Relaxed surfaces of Hf2BiGaPbTi3O16 (P-1)

Miller indices refer to the conventional cell with roughly a = 9.7 Å, b = 11.0 Å, c = 5.1 Å, alpha = 90.0°, beta = 93.7°, gamma = 90.0°. A slab's termination, or an adsorbate's site, needn't be the most stable one. Unless it was free, the lattice is the bulk crystal's, which may come from another functional.

A (010) slab (2 Bi, 2 Ga, 4 Hf, 32 O, 2 Pb and 6 Ti atoms), relaxed in r2SCAN+rVV10:
48
Lattice="5.0747 0 0 -0.4995 9.5179 0 0 0 24.9885" pbc="T T F"
O 4.766 5.854 7.47
O 2.21 8.44 7.524
O 4.823 1.217 7.574
O 2.577 3.577 7.601
Ga 1.17 2.385 8.077
Hf 0.939 7.124 8.405
Ti 3.714 0.125 8.488
Ti 3.725 4.678 8.463
O 2.112 1.152 9.111
O 0.159 3.57 9.08
O 2.406 5.948 9.209
O 4.627 8.418 9.192
O -0.216 6.007 10.037
O 2.107 8.419 10.133
O 4.57 1.003 10.295
O 2.996 3.708 10.337
Ti 1.213 0.13 10.517
Pb 1.134 4.569 10.748
Hf 3.52 7.209 10.981
Bi 3.641 2.235 11.635
O -0.014 8.35 11.765
O 1.87 1.19 11.928
O 2.007 6.122 11.906
O 0.171 3.411 12.224
O 4.398 6.113 12.765
O 2.563 3.402 13.083
O 2.699 8.334 13.06
O 4.584 1.174 13.223
Bi 0.928 7.289 13.354
Hf 1.05 2.315 14.007
Pb 3.435 4.955 14.241
Ti 3.356 9.394 14.472
O 1.573 5.816 14.652
O -0.001 8.521 14.694
O 2.463 1.105 14.855
O 4.786 3.517 14.951
O -0.058 1.106 15.797
O 2.163 3.576 15.779
O 4.411 5.954 15.909
O 2.458 8.372 15.878
Ti 0.844 4.846 16.526
Ti 0.856 9.399 16.5
Hf 3.631 2.4 16.584
Ga 3.4 7.139 16.911
O 1.993 5.947 17.388
O -0.253 8.307 17.415
O 2.36 1.084 17.464
O 4.878 3.67 17.518

A (010) slab (4 Bi, 4 Ga, 8 Hf, 64 O, 4 Pb and 12 Ti atoms), relaxed in r2SCAN+rVV10 with the first 58 atoms held:
96
Lattice="5.0747 0 0 -0.4995 9.5179 0 0 0 35.9596" pbc="T T F"
Bi 3.642 2.223 11.669
O -0.027 8.343 11.756
O 1.866 1.188 11.911
O 2.018 6.114 11.912
O 0.167 3.42 12.247
O 4.403 6.104 12.742
O 2.552 3.41 13.076
O 2.703 8.336 13.077
O 4.597 1.181 13.232
Bi 0.928 7.301 13.32
Hf 1.037 2.339 14.043
Pb 3.416 4.964 14.232
Ti 3.366 9.405 14.502
O 1.538 5.843 14.656
O 0.029 8.514 14.701
O 2.443 1.095 14.861
O 4.776 3.529 15.013
O 2.207 3.653 15.746
O 4.984 1.077 15.777
O 4.312 5.958 15.908
O 2.547 8.387 15.907
Ti 0.82 4.928 16.417
Ti 0.902 9.372 16.385
Hf 3.655 2.436 16.733
Ga 3.429 7.158 17.163
O 2.06 1.252 17.414
O 0.165 3.547 17.488
O 1.785 6.06 17.459
O 0.019 8.229 17.463
O 4.545 1.301 18.497
O 2.779 3.47 18.5
O 4.399 5.983 18.471
O 2.504 8.278 18.546
Ga 1.135 2.372 18.797
Hf 0.909 7.095 19.227
Ti 3.744 4.602 19.543
Ti 3.662 0.159 19.575
O 2.017 1.143 20.053
O 0.252 3.572 20.052
O 2.357 5.877 20.213
O -0.421 8.453 20.183
O -0.212 6.001 20.947
O 2.121 8.435 21.099
O 4.535 1.016 21.258
O 3.026 3.687 21.303
Ti 1.198 0.125 21.458
Pb 1.148 4.567 21.728
Hf 3.527 7.191 21.916
Bi 3.636 2.229 22.64
O -0.033 8.349 22.727
O 1.861 1.194 22.882
O 2.012 6.12 22.883
O 0.161 3.426 23.218
O 4.397 6.11 23.713
O 2.546 3.416 24.048
O 2.697 8.342 24.048
O 4.591 1.187 24.203
Bi 0.922 7.307 24.291
O -0.298 5.842 7.473
O 2.214 8.431 7.525
O 4.823 1.213 7.574
O 2.583 3.573 7.605
Ga 1.173 2.381 8.073
Hf 0.947 7.115 8.41
Ti 3.716 0.119 8.488
Ti 3.736 4.669 8.469
O 2.109 1.14 9.1
O 0.167 3.56 9.085
O 2.424 5.945 9.218
O 4.624 8.407 9.187
O -0.197 5.995 10.036
O 2.099 8.408 10.134
O 4.565 1 10.302
O 3.005 3.691 10.347
Ti 1.209 0.135 10.505
Pb 1.144 4.55 10.758
Hf 3.521 7.193 10.963
Hf 1.043 2.337 24.996
Pb 3.42 4.98 25.202
Ti 3.355 9.395 25.455
O 1.558 5.839 25.613
O -0.001 8.53 25.657
O 2.464 1.122 25.826
O 4.761 3.535 25.923
O 2.139 3.585 26.742
O 5.014 1.123 26.773
O 4.397 5.97 26.875
O 2.455 8.39 26.86
Hf 3.617 2.415 27.55
Ti 0.828 4.861 27.491
Ti 0.848 9.411 27.472
Ga 3.391 7.149 27.886
O 2.349 1.099 28.435
O 1.981 5.957 28.354
O -0.259 8.317 28.386
O 4.862 3.688 28.486
